Relaxed point defects in Cd2OTe (I-42d)

Each is one defect in a periodic cell, named by the atoms that it adds and removes. Nearby atoms may have rearranged, and its site needn't be the most stable one. Unless it was free, the lattice is the bulk crystal's, which may come from another functional.

Cd in place of one O atom (Cd25O11Te12, charge +4), relaxed in r2SCAN:
48
Lattice="2.898 -8.6941 -5.6642 2.898 8.6941 -5.6642 8.6941 -2.898 5.6642" pbc="T T T"
Te 8.968 -0.272 -8.379
O 5.739 2.919 -8.438
O 5.67 -2.991 -8.239
Cd 7.232 -2.095 -7.02
Cd 4.347 -4.112 -6.827
Cd 4.503 2.263 -6.633
Te 5.983 0.089 -5.781
Te 5.979 -6.018 -5.741
O 2.917 -2.942 -5.663
O 8.735 -2.911 -5.643
Te 5.482 5.849 -5.57
Cd 4.062 -1.428 -4.525
Cd 7.861 -4.409 -4.302
Cd 9.555 -1.454 -4.25
Cd 7.872 1.485 -4.226
Cd 13.226 -1.552 -4.017
Cd 3.568 4.317 -4.042
Cd 13.045 -4.606 -3.654
Cd 4.544 -6.888 -3.608
O 3.089 -0.024 -3.101
Te 5.834 2.987 -2.975
O 8.697 -5.923 -2.904
Te 5.77 -3.028 -2.935
Te 11.421 2.854 -2.85
O 8.736 0.026 -2.838
Te 11.346 -2.75 -2.355
Cd 1.77 -1.215 -1.954
Cd 4.538 0.866 -1.703
Cd 7.281 -1.047 -1.585
Cd 7.139 -6.609 -1.537
Cd 7.193 4.979 -1.547
Cd 10.054 -5.252 -1.372
Cd 10.016 0.939 -1.293
Cd 4.255 -4.65 -1.203
O 5.886 -0.042 -0.207
O 5.763 -5.795 -0.086
Te 8.712 -3.016 -0.145
Te 8.725 -8.686 -0.027
Te 8.629 3.082 -0.04
O 11.481 0.076 0.087
Cd 4.838 -1.479 1.016
Cd 6.701 1.416 1.231
Cd 6.697 -4.359 1.308
Cd 10.635 -1.577 1.29
Cd 10.69 -7.053 1.559
O 5.645 -2.904 2.55
Te 8.788 0.041 2.661
Cd 6.919 -1.626 3.657

Cd in place of one O atom (Cd25O11Te12, charge +1, atomic moments summing to 0.5 μB), loosely relaxed in r2SCAN:
48
Lattice="2.898 -8.6941 -5.6642 2.898 8.6941 -5.6642 8.6941 -2.898 5.6642" pbc="T T T"
O 5.852 3.024 -8.273
O 5.807 -3.154 -8.232
Te 8.884 -0.177 -8.217
Cd 4.409 1.978 -7.004
Cd 7.125 -1.995 -6.927
Cd 4.392 -4.102 -6.734
O 2.94 2.944 -5.67
O 2.917 -2.944 -5.587
O 8.733 -2.851 -5.634
Te 5.738 -0.007 -5.538
Te 5.943 -5.955 -5.447
Cd 13.668 -2.56 -5.144
Cd 9.675 -1.33 -4.342
Cd 7.873 -4.254 -4.175
Cd 7.8 1.484 -4.245
Cd 3.895 4.346 -4.212
Cd 3.733 -1.488 -4.134
Cd 13.046 -5.106 -3.768
Cd 4.102 -7.197 -3.702
O 8.757 0.031 -2.871
O 8.74 -5.784 -2.802
Te 5.804 -2.889 -2.794
Te 11.575 -2.879 -2.822
O 2.773 0.016 -2.828
Te 5.838 2.954 -2.816
Cd 1.001 -0.66 -1.594
Cd 7.207 5.17 -1.565
Cd 7.289 -0.868 -1.48
Cd 4.299 0.902 -1.525
Cd 7.302 -6.677 -1.381
Cd 10.19 0.925 -1.416
Cd 10.18 -4.971 -1.341
Cd 4.297 -4.648 -1.192
Te 8.58 3.021 -0.231
Te 8.911 -8.771 -0.103
Te 8.733 -2.869 -0.055
Te 2.556 -2.658 -0.144
O 5.796 0.038 -0.113
O 5.783 -5.804 -0.046
Cd 4.688 -1.402 1.128
Cd 6.728 -4.345 1.314
Cd 10.735 -1.438 1.346
Cd 6.6 1.551 1.274
Cd 10.719 -7.313 1.508
O 5.67 -2.836 2.51
Te 8.811 0.273 2.598
Te 8.633 -5.877 2.679
Cd 7.317 -1.863 3.557

Cd in place of one O atom (Cd25O11Te12, charge +3, atomic moments summing to 0.6 μB), loosely relaxed in r2SCAN:
48
Lattice="2.898 -8.6941 -5.6642 2.898 8.6941 -5.6642 8.6941 -2.898 5.6642" pbc="T T T"
O 5.791 2.972 -8.372
O 5.742 -3.048 -8.276
Te 8.951 -0.184 -8.307
Cd 7.227 -2.064 -7.017
Cd 4.367 -4.081 -6.857
Cd 4.373 2.095 -6.923
Te 5.898 0.059 -5.754
Te 5.91 -5.964 -5.618
O 2.928 -2.957 -5.64
O 8.734 -2.901 -5.644
Te 5.503 5.922 -5.537
Cd 13.27 -1.914 -4.602
Cd 4.034 -1.472 -4.423
Cd 7.835 -4.352 -4.266
Cd 9.531 -1.397 -4.279
Cd 7.809 1.499 -4.254
Cd 3.679 4.255 -4.102
Cd 13.229 -4.645 -3.788
Cd 4.289 -7.102 -3.705
O 3.055 -0.03 -3.022
O 8.712 -5.847 -2.861
Te 11.467 2.839 -2.921
Te 5.832 2.94 -2.873
Te 5.789 -2.972 -2.837
O 8.718 0.062 -2.85
Te 11.387 -2.797 -2.567
Cd 1.688 -1.214 -1.903
Cd 4.428 0.887 -1.563
Cd 7.107 -6.492 -1.536
Cd 7.276 -0.941 -1.529
Cd 7.216 4.969 -1.504
Cd 10.093 -5.137 -1.336
Cd 10.074 0.942 -1.337
Cd 4.194 -4.653 -1.205
Te 8.713 -2.95 -0.087
O 5.865 0.004 -0.125
Te 8.687 -8.616 -0.038
O 5.735 -5.74 -0.047
O 11.534 0.038 0.031
Te 8.647 3.036 -0.037
Cd 4.86 -1.428 1.148
Cd 6.697 -4.306 1.322
Cd 10.702 -1.564 1.296
Cd 6.693 1.456 1.315
Cd 10.728 -7.206 1.504
O 5.685 -2.878 2.636
Te 8.814 0.028 2.675
Cd 7.038 -1.674 3.76

Cd in place of one Te atom (Cd25O12Te11, charge +2), loosely relaxed in r2SCAN:
48
Lattice="2.898 -8.6941 -5.6642 2.898 8.6941 -5.6642 8.6941 -2.898 5.6642" pbc="T T T"
O 5.853 -2.935 -8.424
Te 8.506 0.008 -8.361
Cd 4.286 2.29 -7.166
Cd 4.319 -3.872 -7.116
Cd 7.397 -2.213 -7.082
Te 5.781 -5.823 -5.669
Te 11.507 -0.067 -5.68
O 8.787 -2.99 -5.622
Cd 5.853 0.01 -5.634
O 2.905 2.944 -5.639
Cd 3.763 -7.226 -4.274
Cd 7.769 -4.431 -4.276
Cd 13.689 -4.355 -4.204
Cd 3.52 -1.579 -4.181
Cd 8.123 1.59 -4.198
Cd 3.884 4.347 -4.225
Cd 9.71 -1.584 -4.13
Te 5.832 -2.7 -3.06
O 2.856 0.01 -2.892
O 8.733 -0.015 -2.862
Te 5.843 2.695 -2.948
O 8.684 -5.818 -2.837
O 2.945 -5.728 -2.831
O 8.638 5.788 -2.843
Te 11.833 -2.908 -2.644
Cd 4.438 -4.712 -1.516
Cd 7.259 -6.724 -1.426
Cd 10.114 -4.882 -1.448
Cd 1.391 -0.909 -1.448
Cd 7.191 -0.799 -1.431
Cd 4.287 0.85 -1.4
Cd 10.1 0.971 -1.37
Cd 7.294 4.725 -1.444
O 11.555 -5.84 -0.056
O 5.827 -5.701 -0.081
Te 8.681 -2.832 -0.124
Te 2.889 -2.861 -0.025
O 5.733 -0.013 0.041
O 11.583 5.788 -0.005
Te 8.712 2.909 0.118
Cd 10.609 -7.322 1.321
Cd 6.745 -4.207 1.341
Cd 10.617 -1.414 1.385
Cd 6.703 1.397 1.439
Cd 4.781 -1.403 1.499
Te 8.664 -5.808 2.76
Te 8.652 -0.068 2.859
Cd 7.195 -2.054 4.262

Cd in place of one Te atom (Cd25O12Te11, charge +4), loosely relaxed in r2SCAN:
48
Lattice="2.898 -8.6941 -5.6642 2.898 8.6941 -5.6642 8.6941 -2.898 5.6642" pbc="T T T"
O 5.767 -0.015 -11.233
Cd 5.043 -1.555 -9.815
O 5.859 -3.081 -8.39
Te 7.651 0.286 -7.555
Cd 4.205 2.217 -7.207
Cd 4.275 -3.941 -7.057
Cd 7.291 -2.402 -6.923
Te 11.372 -0.095 -5.78
O 8.911 -3.102 -5.68
Te 5.747 -5.939 -5.59
O 2.964 2.9 -5.567
Cd 6.1 0.431 -5.194
Cd 7.79 -4.48 -4.376
Cd 3.637 -7.172 -4.202
Cd 3.202 -1.607 -4.216
Cd 9.815 -1.724 -4.089
Cd 8.857 1.646 -4.148
Cd 3.961 4.244 -4.135
Te 5.964 -2.097 -3.898
Te 6.012 2.425 -3.188
O 8.592 -5.87 -2.913
O 2.73 0.008 -2.909
O 2.841 -5.589 -2.8
O 8.96 -0.04 -2.843
Te 11.577 2.895 -2.801
Te 11.902 -3.05 -2.558
Cd 7.175 -0.672 -1.673
Cd 7.14 -6.744 -1.566
Cd 10.025 -4.975 -1.51
Cd 4.228 0.88 -1.511
Cd 7.457 4.781 -1.474
Cd 1.38 -0.845 -1.359
Cd 4.174 -4.901 -1.191
Cd 10.137 0.934 -1.208
Te 8.595 -2.769 -0.368
O 11.421 -5.917 -0.089
O 5.927 -5.578 -0.087
O 5.752 0.026 -0.119
Te 2.914 -2.723 0.126
Te 8.697 2.908 0.113
Cd 5.199 -1.552 1.23
Cd 10.439 -7.358 1.286
Cd 6.954 -4.143 1.327
Cd 10.492 -1.448 1.324
Cd 6.687 1.395 1.356
O 5.852 -2.88 2.796
Te 8.614 -0.061 2.82
Cd 7.266 -2.021 4.306

Cd in place of one Te atom (Cd25O12Te11, charge -2), loosely relaxed in r2SCAN:
48
Lattice="2.898 -8.6941 -5.6642 2.898 8.6941 -5.6642 8.6941 -2.898 5.6642" pbc="T T T"
O 5.874 -2.918 -8.562
Te 8.633 -0.066 -8.473
O 5.741 2.864 -8.494
Cd 4.483 -3.608 -6.976
Cd 7.177 -2.079 -6.856
Cd 4.421 1.983 -6.84
Cd 5.682 -0.156 -5.714
Te 11.527 -0.024 -5.707
Te 5.774 -5.8 -5.631
O 8.801 -3.031 -5.644
Cd 7.775 1.261 -4.576
Cd 3.594 -1.346 -4.361
Cd 9.575 -1.485 -4.257
Cd 3.781 -7.274 -4.232
Cd 13.606 -4.375 -4.239
Cd 7.75 -4.33 -4.218
Cd 3.846 4.309 -4.244
O 8.701 -5.793 -2.858
Te 5.722 -2.801 -2.911
O 8.668 0.011 -2.888
Te 5.872 2.776 -2.92
Te 11.657 -2.873 -2.821
O 2.852 0.038 -2.781
Cd 7.23 -6.728 -1.501
Cd 4.321 -4.885 -1.477
Cd 10.144 -4.858 -1.462
Cd 7.228 -0.872 -1.456
Cd 10.088 0.921 -1.466
Cd 7.256 4.795 -1.482
Cd 1.435 -0.924 -1.393
Cd 4.341 0.942 -1.403
O 5.824 -5.758 -0.095
O 11.493 -5.844 -0.014
Te 2.902 -2.905 -0.013
Te 8.666 -2.859 -0.028
O 5.795 0.007 0.017
O 11.51 0.081 -0.006
Te 8.689 2.898 0.013
O 11.564 5.793 -0.014
Cd 10.632 -7.329 1.378
Cd 6.697 -4.353 1.361
Cd 4.85 -1.43 1.422
Cd 10.686 -1.412 1.408
Cd 6.758 1.414 1.444
Te 8.698 -5.793 2.804
O 5.798 -2.905 2.795
Te 8.761 0.054 2.915
Cd 7.238 -1.981 4.214

Cd in place of one Te atom (Cd25O12Te11, charge +1, atomic moments summing to 0.5 μB), relaxed in r2SCAN:
48
Lattice="2.898 -8.6941 -5.6642 2.898 8.6941 -5.6642 8.6941 -2.898 5.6642" pbc="T T T"
O 5.847 -2.925 -8.43
Te 8.532 0.006 -8.38
Cd 4.34 -3.849 -7.09
Cd 7.366 -2.171 -7.065
Cd 4.273 2.246 -7.141
Te 11.532 -0.062 -5.677
Te 5.788 -5.819 -5.646
O 8.774 -2.972 -5.625
Cd 5.826 0.008 -5.595
O 2.903 2.956 -5.631
Cd 3.758 -7.24 -4.271
Cd 7.777 -4.397 -4.252
Cd 3.612 -1.478 -4.291
Cd 8.019 1.445 -4.341
Cd 13.681 -4.359 -4.213
Cd 3.884 4.336 -4.194
Cd 9.69 -1.568 -4.131
Te 5.821 -2.727 -3.013
O 2.878 0.012 -2.882
Te 5.856 2.722 -2.933
O 8.643 5.785 -2.852
O 2.923 -5.756 -2.819
O 8.697 -5.811 -2.84
O 8.74 -0.01 -2.844
Te 11.804 -2.914 -2.667
Cd 4.423 -4.743 -1.509
Cd 1.416 -0.912 -1.455
Cd 7.27 -6.721 -1.429
Cd 10.11 -4.885 -1.427
Cd 7.214 -0.81 -1.428
Cd 4.305 0.88 -1.408
Cd 10.096 0.977 -1.375
Cd 7.272 4.759 -1.445
O 5.83 -5.712 -0.091
Te 8.671 -2.845 -0.09
O 11.551 -5.843 -0.046
Te 2.879 -2.878 -0.02
O 5.742 -0.01 0.036
O 11.586 5.782 -0.017
Te 8.702 2.928 0.105
Cd 10.623 -7.306 1.345
Cd 6.72 -4.256 1.349
Cd 10.634 -1.419 1.389
Cd 6.712 1.402 1.434
Cd 4.791 -1.413 1.477
Te 8.669 -5.803 2.769
Te 8.667 -0.055 2.86
Cd 7.197 -2.049 4.253

Cd in place of one Te atom (Cd25O12Te11, charge -1, atomic moments summing to 0.5 μB), loosely relaxed in r2SCAN:
48
Lattice="2.898 -8.6941 -5.6642 2.898 8.6941 -5.6642 8.6941 -2.898 5.6642" pbc="T T T"
O 5.849 -2.92 -8.507
Te 8.611 -0.032 -8.453
O 5.755 2.869 -8.466
Cd 4.409 -3.717 -7.02
Cd 7.236 -2.084 -6.957
Cd 4.35 2.006 -6.951
O 8.773 -2.999 -5.659
Cd 5.73 -0.113 -5.664
Te 11.53 -0.035 -5.698
Te 5.778 -5.801 -5.625
Cd 7.849 1.286 -4.53
Cd 3.605 -1.378 -4.352
Cd 3.764 -7.263 -4.245
Cd 13.621 -4.379 -4.242
Cd 7.767 -4.338 -4.227
Cd 9.596 -1.499 -4.233
Cd 3.858 4.313 -4.214
O 8.701 -5.794 -2.855
Te 5.754 -2.766 -2.947
O 8.701 0.007 -2.867
Te 5.871 2.755 -2.933
Te 11.665 -2.905 -2.812
O 2.861 0.029 -2.815
Cd 7.243 -6.713 -1.475
Cd 4.353 -4.825 -1.495
Cd 7.244 4.785 -1.482
Cd 10.119 -4.874 -1.431
Cd 1.43 -0.921 -1.413
Cd 7.231 -0.845 -1.445
Cd 4.327 0.93 -1.405
Cd 10.104 0.932 -1.437
O 5.817 -5.738 -0.103
O 11.508 -5.851 -0.014
Te 2.895 -2.892 -0.006
Te 8.668 -2.856 -0.039
O 5.774 0.005 0.021
O 11.55 0.063 0.014
Te 8.687 2.906 0.018
O 11.567 5.787 -0.015
Cd 10.625 -7.325 1.389
Cd 6.696 -4.336 1.357
Cd 4.839 -1.429 1.432
Cd 10.658 -1.412 1.411
Cd 6.74 1.416 1.434
Te 8.689 -5.794 2.799
O 5.774 -2.912 2.797
Te 8.723 0.017 2.895
Cd 7.215 -2.01 4.226
